Relaxed structures from a DFT study of interstitial O in amorphous In-Zn oxide (In:Zn = 1:1)

They can include metastable forms and reference structures, such as a clean host or a free molecule. Learned potentials proposed many of the starting structures, and made any amorphous part.

A periodic cell (In36O91Zn36, charge -2), relaxed in r2SCAN:
163
Lattice="12.6765 0 0 0 12.6765 0 0 0 12.6765" pbc="T T T"
O 12.597 1.615 0.045
Zn 12.534 10.896 0.034
O 11.615 9.127 0.133
O 11.751 4.981 0.182
Zn 1.788 1.755 0.502
O 8.623 4.997 0.701
Zn 7.139 10.23 0.849
In 1.019 5.243 0.908
O 5.637 6.649 0.98
O 0.959 7.421 0.991
In 4.346 4.985 1.104
Zn 7.62 6.467 1.37
O 3.438 9.822 1.456
O 9.743 0.376 1.618
Zn 11.725 0.875 1.61
O 8.997 9.73 1.636
O 4.962 1.226 1.744
Zn 10.294 5.011 1.7
O 2.396 0.4 1.788
O 1.836 3.261 1.839
Zn 2.535 8.137 1.841
Zn 12.007 8.158 1.83
O 12.319 11.607 1.782
In 4.109 11.883 1.784
O 7.572 2.368 1.899
O 10.998 3.099 2.04
O 6.259 11.367 2.095
O 10.474 6.979 2.171
Zn 6.793 0.613 2.269
In 10.38 11.169 2.51
Zn 9.428 2.117 2.641
Zn 3.453 2.307 2.624
O 3.424 6.421 2.575
Zn 5.307 7.485 2.665
O 4.843 3.866 2.824
O 0.286 5.37 2.856
Zn 1.135 12.281 2.963
O 7.448 7.141 3.178
In 0.216 3.267 3.3
In 9.255 8.383 3.29
O 11.3 9.351 3.307
O 12.644 1.119 3.353
Zn 6.855 3.395 3.387
O 1.745 8.381 3.665
Zn 11.327 6.142 3.817
O 4.997 8.858 3.877
O 9.786 4.991 3.979
Zn 3.145 9.786 3.992
O 4.225 11.572 4.003
In 6.295 10.641 4.096
In 1.854 6.313 4.161
O 6.773 0.187 4.279
O 8.541 2.578 4.318
Zn 4.613 4.992 4.367
Zn 0.249 9.511 4.353
O 1.475 11.062 4.385
O 10.342 12.158 4.363
O 3.326 1.893 4.506
O 8.331 9.981 4.479
O 6.474 4.62 4.832
In 4.889 0.728 4.978
O 1.568 4.356 4.975
In 8.088 5.998 4.962
O 11.995 2.896 5.138
O 12.541 6.666 5.176
O 9.564 7.534 5.227
In 11.758 0.794 5.312
O 3.784 6.298 5.459
In 10.091 3.627 5.593
In 7.985 1.189 5.74
In 4.861 8.202 5.94
In 9.56 11.059 5.933
In 2.076 2.682 6.042
O 3.105 9.46 6.084
O 6.133 9.987 6.1
O 1.16 0.756 6.182
Zn 11.226 7.785 6.24
Zn 8.06 8.75 6.19
In 2.499 11.559 6.168
O 6.812 7.296 6.297
O 12.643 9.161 6.254
O 9.956 1.648 6.417
O 6.192 2.075 6.433
Zn 0.295 5.162 6.377
O 8.609 4.737 6.678
Zn 6.755 4.016 6.787
Zn 1.692 8.344 6.862
O 4.388 12.52 6.854
O 3.757 3.454 7.017
O 11.151 12.08 7.023
O 8.07 12.167 6.996
O 11.354 4.496 7.194
O 9.573 9.425 7.235
O 1.637 6.261 7.397
Zn 12.137 10.508 7.485
In 3.67 5.502 7.584
In 6.16 11.22 7.708
O 1.278 11.349 7.851
In 4.729 1.835 7.955
O 1.152 2.915 8.025
O 4.449 7.531 7.965
O 5.822 5.066 8.111
Zn 9.866 5.563 8.055
O 11.369 7.114 8.104
In 0.892 0.722 8.319
In 9.786 0.65 8.273
In 6.528 7.203 8.477
O 8.338 2.123 8.746
Zn 0.506 7.036 8.85
O 1.733 8.595 8.822
O 2.955 1.271 8.946
In 12.009 3.478 8.906
O 8.579 6.863 8.887
O 6.454 9.423 8.908
In 10.09 8.406 9.111
O 11.659 1.366 9.19
Zn 3.686 8.678 9.303
O 11.744 9.994 9.358
O 6.05 12.216 9.511
O 3.471 4.913 9.735
O 5.397 2.37 9.85
O 10.457 4.615 9.813
In 1.195 10.376 9.779
Zn 7.097 1.161 9.881
In 2.338 3.165 10.035
O 3.411 10.571 9.982
O 9.051 12.411 9.979
Zn 9.186 3.17 10.066
In 5.638 4.459 10.207
Zn 10.413 11.061 10.278
O 1.125 12.496 10.331
O 6.253 6.508 10.495
O 9.096 9.59 10.505
In 3.279 12.632 10.51
In 7.113 10.567 10.556
O 0.437 3.649 10.664
O 7.728 4.27 10.753
O 0.69 6.683 10.752
Zn 12.225 0.757 11.037
In 8.429 6.217 10.991
Zn 2.679 6.315 10.969
Zn 11.639 5.7 11.062
O 10.331 7.181 11.054
O 3.735 7.936 11.181
O 3.034 1.91 11.663
O 11.135 12.001 11.804
O 7.115 1.356 11.893
O 9.696 2.392 11.876
Zn 5.721 7.672 11.93
Zn 0.484 8.203 11.917
O 1.374 9.968 11.852
In 3.692 9.92 12.037
O 5.858 9.606 12.107
In 9.165 0.326 12.162
In 5.058 1.646 12.324
O 8.037 11.306 12.257
O 4.285 12.122 12.26
O 5.503 3.774 12.411
In 9.638 8.789 12.408
O 2.741 5.138 12.499
O 7.922 7.645 12.509
Zn 11.371 3.118 12.593
In 7.708 3.284 12.659

A periodic cell (In36O91Zn36, charge -2), relaxed in HSE06:
163
Lattice="12.6765 0 0 0 12.6765 0 0 0 12.6765" pbc="T T T"
O 12.589 1.656 0.045
Zn 12.536 10.875 0.027
Zn 11.307 3.113 0.08
In 7.647 3.254 0.087
O 11.584 9.11 0.111
O 11.68 4.983 0.196
Zn 1.805 1.713 0.539
Zn 7.139 10.277 0.827
In 0.948 5.245 0.894
O 5.599 6.712 0.951
O 0.904 7.41 0.988
In 4.333 5.041 1.069
Zn 7.544 6.456 1.431
O 3.482 9.761 1.386
O 2.243 0.122 1.559
O 9.823 0.299 1.576
Zn 11.797 0.753 1.56
O 8.188 4.658 1.566
O 8.982 9.697 1.599
O 4.828 1.219 1.744
Zn 11.94 8.134 1.799
Zn 2.475 8.155 1.817
O 12.298 11.499 1.805
In 4.044 11.847 1.752
O 7.578 2.131 1.885
O 1.853 3.208 1.867
Zn 10.113 4.922 1.989
O 10.967 3.1 2.115
O 6.188 11.326 2.093
O 10.428 6.933 2.193
Zn 6.66 0.555 2.3
O 3.408 6.459 2.544
In 10.369 11.116 2.512
Zn 9.445 1.937 2.626
Zn 5.216 7.534 2.637
Zn 3.552 2.497 2.664
O 4.914 3.973 2.759
O 0.321 5.332 2.863
Zn 1.127 12.22 2.96
Zn 7.179 3.612 3.173
O 7.434 7.194 3.233
O 12.656 1.085 3.327
In 0.217 3.228 3.294
In 9.226 8.38 3.291
O 11.274 9.302 3.308
O 1.759 8.374 3.666
Zn 11.415 6.192 3.812
O 4.973 8.877 3.893
Zn 3.127 9.79 4.033
O 4.189 11.584 3.975
O 9.877 5.05 4.089
In 1.912 6.293 4.138
In 6.267 10.638 4.094
O 6.729 0.165 4.304
O 8.639 2.582 4.276
Zn 0.244 9.482 4.344
O 10.353 12.149 4.341
Zn 4.756 4.99 4.381
O 1.459 11.05 4.42
O 3.348 1.935 4.494
O 8.322 10.019 4.457
O 6.599 4.602 4.789
In 4.856 0.717 4.968
O 1.574 4.362 4.984
In 8.124 6.035 5.003
O 12.019 2.847 5.133
O 12.615 6.711 5.175
O 9.559 7.586 5.246
In 11.769 0.773 5.294
O 3.837 6.277 5.436
In 10.132 3.613 5.607
In 7.963 1.236 5.684
In 4.858 8.21 5.932
In 9.536 11.111 5.922
In 2.08 2.687 6.034
O 3.107 9.471 6.104
O 6.117 10.005 6.09
O 1.186 0.757 6.179
Zn 11.244 7.802 6.218
Zn 8.059 8.792 6.173
In 2.484 11.561 6.188
O 6.811 7.328 6.289
O 12.631 9.192 6.254
O 9.923 1.654 6.41
O 6.202 2.09 6.441
Zn 0.34 5.195 6.373
O 8.654 4.743 6.683
Zn 6.795 4.023 6.775
Zn 1.674 8.355 6.849
O 4.368 12.536 6.837
O 3.75 3.462 7.019
O 11.143 12.117 6.996
O 8.059 12.221 6.96
O 11.414 4.494 7.183
O 9.55 9.499 7.237
O 1.674 6.275 7.412
Zn 12.119 10.545 7.479
In 3.695 5.5 7.583
In 6.197 11.241 7.681
In 4.724 1.849 7.936
O 4.447 7.538 7.945
O 1.264 11.372 7.861
O 1.175 2.892 8.014
Zn 9.919 5.575 8.03
O 5.851 5.079 8.102
O 11.366 7.139 8.08
In 0.91 0.741 8.317
In 9.784 0.703 8.271
In 6.518 7.24 8.433
O 8.383 2.177 8.826
O 8.587 6.919 8.795
Zn 0.501 7.047 8.843
O 1.703 8.621 8.809
In 12.044 3.487 8.897
O 6.495 9.444 8.873
O 2.981 1.268 8.968
In 10.099 8.46 9.07
O 11.674 1.393 9.181
Zn 3.64 8.671 9.279
O 11.73 10.014 9.348
O 6.103 12.217 9.472
O 3.51 4.905 9.743
O 5.426 2.421 9.79
O 10.469 4.61 9.785
In 1.181 10.391 9.773
Zn 7.089 1.189 9.874
In 2.375 3.16 10.024
O 3.399 10.577 9.983
O 9.099 12.436 9.971
Zn 9.196 3.2 10.18
In 5.68 4.467 10.204
Zn 10.41 11.061 10.312
O 1.119 12.507 10.322
O 6.283 6.525 10.434
O 9.086 9.574 10.532
In 7.12 10.582 10.529
In 3.241 12.631 10.541
O 0.496 3.708 10.61
O 0.684 6.685 10.738
In 8.448 6.291 10.819
Zn 12.232 0.787 11.037
O 7.785 4.35 10.955
Zn 2.658 6.289 10.963
O 10.354 7.193 10.97
Zn 11.644 5.673 11.063
O 3.738 7.921 11.147
O 3.039 1.905 11.664
O 1.361 9.952 11.821
O 11.154 12.025 11.809
O 7.068 1.391 11.869
Zn 5.702 7.647 11.883
Zn 0.469 8.2 11.906
O 9.637 2.418 11.988
In 3.731 9.905 11.996
O 5.915 9.568 12.062
In 9.161 0.339 12.158
O 7.993 11.367 12.226
O 4.329 12.106 12.222
In 5.038 1.639 12.34
O 5.47 3.78 12.397
In 9.633 8.719 12.398
O 2.69 5.16 12.532
O 8.037 7.43 12.532
